Relaxed structures from a DFT study of the reaction GeCl2(g) + Cl* → GeCl3* (insertion in a surface bond) at a surface Si atom on Cl-covered Si(110)

They can include metastable forms and reference structures, such as a clean host or a free molecule. Learned potentials proposed many of the starting structures, and made any amorphous part.

A slab (Cl14GeH12Si60), relaxed in r2SCAN+rVV10 with the first 24 atoms held:
87
Lattice="11.5311 0 0 0 10.8716 0 0 0 27.5" pbc="T T F"
H 0 0.499 6
H 3.844 0.499 6
H 7.687 0.499 6
H 1.922 3.578 6
H 5.766 3.578 6
H 9.609 3.578 6
H 0 5.934 6
H 3.844 5.934 6
H 7.687 5.934 6
H 1.922 9.014 6
H 5.766 9.014 6
H 9.609 9.014 6
Si 0 1.359 7.217
Si 3.844 1.359 7.217
Si 7.687 1.359 7.217
Si 1.922 2.718 7.217
Si 5.766 2.718 7.217
Si 9.609 2.718 7.217
Si 0 6.795 7.217
Si 3.844 6.795 7.217
Si 7.687 6.795 7.217
Si 1.922 8.154 7.217
Si 5.766 8.154 7.217
Si 9.609 8.154 7.217
Si 0 0.003 9.14
Si 3.843 0.001 9.138
Si 7.688 0.002 9.139
Si 1.922 4.081 9.12
Si 5.766 4.083 9.117
Si 9.609 4.08 9.121
Si 0 5.438 9.139
Si 3.843 5.439 9.14
Si 7.688 5.438 9.139
Si 1.921 9.516 9.121
Si 5.765 9.516 9.121
Si 9.609 9.517 9.12
Si 1.921 2.716 11.027
Si 5.766 2.713 11.018
Si 9.61 2.715 11.028
Si 1.921 8.149 11.026
Si 5.766 8.149 11.026
Si 9.61 8.15 11.025
Si 0 1.365 11.067
Si 3.842 1.365 11.063
Si 7.688 1.364 11.066
Si -0.001 6.799 11.065
Si 3.843 6.8 11.068
Si 7.688 6.8 11.066
Si 1.921 4.1 12.913
Si 5.766 4.103 12.897
Si 9.61 4.098 12.915
Si 1.918 9.53 12.913
Si 5.766 9.529 12.914
Si 9.613 9.531 12.912
Si -0.001 5.429 12.989
Si 3.842 5.429 12.993
Si 7.689 5.428 12.99
Si 0.001 10.864 12.99
Si 3.842 10.855 12.979
Si 7.689 10.856 12.986
Si 5.765 2.687 14.73
Si 3.835 1.412 14.843
Si 1.919 2.715 14.774
Si 9.611 2.714 14.778
Si 1.921 8.144 14.774
Si 5.765 8.143 14.775
Si 9.61 8.145 14.772
Si 0 1.417 14.863
Si 7.695 1.412 14.853
Si 0 6.85 14.864
Si 3.843 6.851 14.869
Si 7.688 6.851 14.863
Cl 5.757 3.748 16.497
Cl 9.603 9.154 16.55
Cl 1.946 3.701 16.562
Cl 9.595 3.699 16.565
Cl 1.921 9.149 16.555
Cl 5.771 9.143 16.559
Cl 0.002 0.808 16.824
Cl 3.853 0.807 16.811
Cl 7.674 0.818 16.825
Cl 0 6.229 16.819
Cl 3.841 6.245 16.829
Cl 7.69 6.236 16.82
Ge 5.76 2.591 19.331
Cl 7.475 3.926 19.67
Cl 4.111 3.999 19.704

A slab (Cl14GeH12Si60), relaxed in r2SCAN+rVV10 with the first 24 atoms held:
87
Lattice="11.5311 0 0 0 10.8716 0 0 0 27.5" pbc="T T F"
H 0 0.499 6
H 3.844 0.499 6
H 7.687 0.499 6
H 1.922 3.578 6
H 5.766 3.578 6
H 9.609 3.578 6
H 0 5.934 6
H 3.844 5.934 6
H 7.687 5.934 6
H 1.922 9.014 6
H 5.766 9.014 6
H 9.609 9.014 6
Si 0 1.359 7.217
Si 3.844 1.359 7.217
Si 7.687 1.359 7.217
Si 1.922 2.718 7.217
Si 5.766 2.718 7.217
Si 9.609 2.718 7.217
Si 0 6.795 7.217
Si 3.844 6.795 7.217
Si 7.687 6.795 7.217
Si 1.922 8.154 7.217
Si 5.766 8.154 7.217
Si 9.609 8.154 7.217
Si 0 0.001 9.133
Si 3.843 -0.001 9.131
Si 7.687 -0.001 9.131
Si 1.922 4.078 9.128
Si 5.765 4.081 9.122
Si 9.609 4.079 9.127
Si 0 5.435 9.131
Si 3.843 5.437 9.133
Si 7.688 5.437 9.134
Si 1.921 9.515 9.126
Si 5.765 9.514 9.129
Si 9.609 9.515 9.127
Si 3.843 1.364 11.05
Si 7.688 1.363 11.048
Si 1.921 2.714 11.043
Si 5.766 2.712 11.027
Si 9.609 2.715 11.041
Si 0 6.799 11.048
Si 1.92 8.15 11.038
Si 5.765 8.149 11.043
Si 9.61 8.149 11.039
Si -0.001 1.365 11.053
Si 3.842 6.801 11.053
Si 7.688 6.8 11.056
Si 1.92 4.097 12.941
Si 5.765 4.101 12.914
Si 9.609 4.096 12.939
Si 1.918 9.528 12.936
Si 5.766 9.523 12.945
Si 9.611 9.527 12.937
Si 3.841 5.425 12.963
Si 7.689 5.426 12.968
Si 11.53 5.426 12.959
Si -0.001 10.86 12.963
Si 3.843 10.85 12.954
Si 7.688 10.851 12.952
Si 5.766 2.677 14.748
Si 3.838 1.397 14.81
Si 7.692 1.392 14.812
Si 11.529 1.4 14.83
Si 1.919 2.695 14.801
Si 9.608 2.697 14.801
Si 3.843 6.834 14.832
Si 7.688 6.831 14.842
Si 11.53 6.836 14.825
Si 1.922 8.13 14.798
Si 5.767 8.128 14.814
Si 9.607 8.13 14.802
Cl 5.775 3.595 16.589
Cl 3.865 0.658 16.726
Cl 7.663 0.664 16.724
Cl 11.528 0.665 16.743
Cl 1.937 3.535 16.668
Cl 9.587 3.537 16.663
Cl -0.001 6.078 16.727
Cl 3.826 6.099 16.747
Cl 1.923 8.995 16.651
Cl 5.762 8.982 16.671
Cl 9.606 8.995 16.655
Cl 7.702 6.104 16.758
Ge 5.391 2.306 19.517
Cl 5.814 0.162 19.753
Cl 7.415 3.11 19.789
